Relaxed surfaces of ZrIrSi (Pnma)

Miller indices refer to the conventional cell with roughly a = 6.6 Å, b = 4.0 Å, c = 7.4 Å. A slab's termination, or an adsorbate's site, needn't be the most stable one. Unless it was free, the lattice is the bulk crystal's, which may come from another functional.

A (101) slab (8 Ir, 8 Si and 8 Zr atoms), relaxed in RPBE:
24
Lattice="3.9951 0 0 0 9.9785 0 0 0 23.3147" pbc="T T F"
Si 0.999 7.397 7.458
Zr 2.996 9.472 7.656
Zr 0.999 4.443 7.81
Ir 2.996 2.476 8.319
Si 0.999 1.237 8.566
Ir 2.996 6.743 8.667
Ir 0.999 8.821 9.516
Si 2.996 4.469 9.725
Ir 0.999 3.102 10.332
Zr 2.996 0.941 10.742
Zr 0.999 6.095 10.845
Si 2.996 8.11 10.802
Si 0.999 1.868 12.513
Zr 2.996 3.883 12.47
Zr 0.999 9.037 12.573
Ir 2.996 6.876 12.983
Si 0.999 5.51 13.589
Ir 2.996 1.158 13.799
Ir 0.999 3.236 14.647
Si 2.996 8.741 14.749
Ir 0.999 7.502 14.995
Zr 2.996 5.536 15.504
Zr 0.999 0.506 15.658
Si 2.996 2.581 15.857

A (101) slab with H added as an adsorbate (1 H, 16 Ir, 16 Si and 16 Zr atoms), relaxed in RPBE with the first 24 atoms held:
49
Lattice="7.9902 0 0 0 9.9785 0 0 0 23.3147" pbc="T T F"
Si 0.999 7.397 6.208
Si 4.994 7.397 6.208
Zr 2.996 9.472 6.406
Zr 6.991 9.472 6.406
Zr 0.999 4.443 6.56
Zr 4.994 4.443 6.56
Ir 2.996 2.476 7.069
Ir 6.991 2.476 7.069
Si 0.999 1.237 7.316
Si 4.994 1.237 7.316
Ir 2.996 6.743 7.417
Ir 6.991 6.743 7.417
Ir 0.999 8.821 8.266
Ir 4.994 8.821 8.266
Si 2.996 4.469 8.475
Si 6.991 4.469 8.475
Ir 0.999 3.102 9.082
Ir 4.994 3.102 9.082
Zr 2.996 0.941 9.492
Zr 6.991 0.941 9.492
Zr 0.999 6.095 9.595
Zr 4.994 6.095 9.595
Si 2.996 8.11 9.552
Si 6.991 8.11 9.552
Zr 3.003 3.884 11.218
Zr 6.986 3.884 11.218
Si 0.999 1.879 11.26
Si 4.994 1.868 11.266
Zr 4.994 9.042 11.316
Zr 0.999 9.052 11.322
Ir 2.983 6.887 11.75
Ir 7.006 6.887 11.75
Si 1 5.503 12.32
Si 4.994 5.523 12.326
Ir 2.991 1.153 12.551
Ir 6.998 1.152 12.551
Ir 1 3.239 13.408
Ir 4.994 3.237 13.409
Si 2.986 8.746 13.456
Si 7.004 8.744 13.458
Ir 4.994 7.527 13.748
Ir 1.001 7.472 13.821
Zr 3.018 5.49 14.252
Zr 6.973 5.493 14.253
Zr 0.999 0.51 14.419
Zr 4.995 0.487 14.399
Si 2.995 2.558 14.616
Si 6.994 2.559 14.614
H 0.993 6.572 15.276

A (101) slab with H added as an adsorbate (1 H, 16 Ir, 16 Si and 16 Zr atoms), relaxed in RPBE with the first 24 atoms held:
49
Lattice="7.9902 0 0 0 9.9785 0 0 0 23.3147" pbc="T T F"
Si 0.999 7.397 6.208
Si 4.994 7.397 6.208
Zr 2.996 9.472 6.406
Zr 6.991 9.472 6.406
Zr 0.999 4.443 6.56
Zr 4.994 4.443 6.56
Ir 2.996 2.476 7.069
Ir 6.991 2.476 7.069
Si 0.999 1.237 7.316
Si 4.994 1.237 7.316
Ir 2.996 6.743 7.417
Ir 6.991 6.743 7.417
Ir 0.999 8.821 8.266
Ir 4.994 8.821 8.266
Si 2.996 4.469 8.475
Si 6.991 4.469 8.475
Ir 0.999 3.102 9.082
Ir 4.994 3.102 9.082
Zr 2.996 0.941 9.492
Zr 6.991 0.941 9.492
Zr 0.999 6.095 9.595
Zr 4.994 6.095 9.595
Si 2.996 8.11 9.552
Si 6.991 8.11 9.552
Zr 2.998 3.878 11.221
Zr 6.976 3.879 11.207
Si 0.995 1.866 11.254
Si 4.991 1.86 11.273
Zr 1.012 9.041 11.324
Zr 4.981 9.037 11.318
Ir 3 6.873 11.73
Ir 6.99 6.869 11.726
Si 1 5.505 12.331
Si 4.989 5.495 12.346
Ir 2.99 1.148 12.583
Ir 6.992 1.159 12.587
Ir 0.935 3.237 13.36
Ir 5.01 3.228 13.424
Si 3 8.73 13.516
Si 7.012 8.725 13.47
Ir 1.005 7.486 13.744
Ir 5.006 7.495 13.736
Zr 6.999 5.513 14.248
Zr 2.992 5.589 14.279
Zr 5.051 0.439 14.369
Zr 1.005 0.476 14.436
Si 2.939 2.698 14.495
Si 6.993 2.528 14.692
H 2.647 1.633 15.713
